Relaxed point defects in ZrNbSb (Pnma)

Each is one defect in a periodic cell, named by the atoms that it adds and removes. Nearby atoms may have rearranged, and its site needn't be the most stable one. Unless it was free, the lattice is the bulk crystal's, which may come from another functional.

One Zr vacancy (Nb16Sb16Zr15), relaxed in r2SCAN:
47
Lattice="-7.3678 -7.6249 0 7.3678 0 8.9562 14.7357 15.2498 17.9124" pbc="T T T"
Nb -6.422 -6.672 0.553
Sb -1.915 -2.859 1.232
Zr -4.128 -4.779 1.514
Zr -0.419 -0.964 2.94
Sb 1.752 0.953 3.319
Nb 2.812 -1.018 4.998
Sb -1.779 -4.767 5.716
Zr 0.42 -2.871 5.969
Zr 4.12 0.953 7.448
Sb 1.814 -0.872 7.616
Nb 6.447 2.858 8.408
Nb 0.929 -2.829 9.481
Sb 5.475 0.953 10.191
Sb 5.453 4.765 10.188
Zr 3.24 -0.945 10.414
Zr 3.24 2.851 10.414
Zr 6.949 2.87 11.897
Zr 6.929 6.682 11.913
Sb 9.15 4.787 12.179
Sb 9.153 8.578 12.195
Nb 4.616 -2.84 12.904
Nb 4.578 0.953 12.862
Nb 4.616 4.746 12.904
Nb 10.179 2.924 13.955
Nb 10.141 6.665 13.981
Nb 10.141 10.491 13.981
Sb 5.672 -0.857 14.655
Sb 5.672 2.764 14.655
Zr 7.788 4.777 14.925
Zr 11.461 4.754 16.385
Zr 11.462 8.578 16.402
Sb 9.182 2.778 16.572
Sb 9.264 6.664 16.676
Nb 13.787 6.653 17.371
Nb 13.787 10.503 17.371
Nb 8.297 4.735 18.437
Nb 8.275 0.953 18.466
Sb 12.82 8.578 19.133
Zr 10.608 6.686 19.426
Zr 14.296 10.474 20.869
Sb 16.518 12.369 21.136
Nb 11.969 8.578 21.842
Sb 12.956 6.673 23.628
Zr 15.172 8.578 23.901
Zr 18.829 12.402 25.341
Sb 16.632 10.492 25.632
Nb 21.182 14.298 26.32

One Nb vacancy (Nb15Sb16Zr16), relaxed in r2SCAN:
47
Lattice="-7.3678 -7.6249 0 7.3678 0 8.9562 14.7357 15.2498 17.9124" pbc="T T T"
Sb -1.882 -2.877 1.249
Zr -4.079 -4.719 1.513
Zr -0.42 -1.004 3.001
Sb 1.765 0.953 3.084
Nb -2.756 -2.854 3.939
Nb 2.751 -0.918 4.996
Nb 2.751 2.824 4.996
Sb -1.796 -4.755 5.729
Zr 0.461 -2.874 6.004
Zr 4.164 0.953 7.479
Sb 1.931 -0.929 7.697
Nb 6.45 2.952 8.403
Nb 6.467 6.683 8.41
Nb 0.941 -2.784 9.497
Nb 0.943 0.953 9.513
Sb 5.641 0.953 10.161
Sb 5.486 4.784 10.206
Zr 3.31 -0.908 10.466
Zr 3.31 2.814 10.466
Zr 6.953 6.701 11.927
Zr 6.948 2.91 11.957
Sb 9.172 4.796 12.191
Sb 9.184 8.578 12.22
Nb 4.646 0.953 12.867
Nb 4.612 4.76 12.895
Nb 10.136 6.673 14.02
Nb 10.136 10.483 14.02
Sb 5.605 -0.958 14.67
Sb 5.605 2.864 14.67
Zr 7.821 0.953 14.896
Zr 7.829 4.78 14.96
Zr 11.464 4.795 16.408
Zr 11.496 8.578 16.372
Sb 9.299 2.835 16.653
Sb 9.22 6.777 16.798
Nb 13.835 10.473 17.366
Nb 13.818 14.204 17.359
Nb 8.309 4.69 18.453
Sb 12.815 8.578 19.127
Zr 10.657 6.626 19.425
Zr 14.321 10.455 20.883
Sb 16.54 12.36 21.147
Nb 11.969 8.578 21.837
Sb 12.94 6.662 23.641
Zr 15.147 8.578 23.914
Zr 18.832 12.361 25.364
Sb 16.588 10.38 25.754

One Sb vacancy (Nb16Sb15Zr16), relaxed in r2SCAN:
47
Lattice="-7.3678 -7.6249 0 7.3678 0 8.9562 14.7357 15.2498 17.9124" pbc="T T T"
Sb -1.889 -2.861 1.245
Zr -3.919 -4.948 1.43
Zr -0.441 -0.948 2.995
Sb 1.781 0.967 3.229
Nb -2.71 -2.842 3.94
Nb 2.738 -0.959 5.014
Nb 2.79 2.844 4.997
Sb -1.78 -4.806 5.695
Zr 0.43 -2.898 5.932
Zr 4.094 0.924 7.444
Sb 1.77 -0.946 7.738
Nb 6.437 2.813 8.414
Nb 0.908 -6.673 9.484
Nb 0.924 -2.915 9.49
Sb 5.538 4.946 10.079
Sb 5.457 0.949 10.207
Zr 3.268 -0.965 10.432
Zr 3.322 2.927 10.441
Zr 6.926 2.903 11.889
Zr 7.06 6.663 12.013
Sb 9.254 4.7 12.115
Sb 9.235 8.588 12.178
Nb 4.61 4.766 12.846
Nb 4.652 0.931 12.913
Nb 10.176 6.638 13.961
Nb 10.149 10.497 13.977
Sb 5.594 2.896 14.675
Sb 5.619 -0.948 14.813
Zr 7.801 0.992 14.906
Zr 7.823 4.792 14.889
Zr 11.477 4.744 16.405
Zr 11.46 8.66 16.433
Sb 9.265 2.878 16.645
Sb 9.28 6.68 16.652
Nb 13.788 10.472 17.403
Nb 8.287 4.772 18.43
Nb 8.26 1.039 18.479
Nb 13.117 7.908 18.761
Zr 10.58 6.713 19.417
Zr 14.272 10.354 20.775
Sb 16.49 12.364 21.135
Nb 12.03 8.53 21.729
Sb 12.925 6.664 23.612
Zr 15.168 8.557 23.862
Zr 18.812 12.414 25.37
Sb 16.616 10.481 25.616
Nb 21.171 14.302 26.31
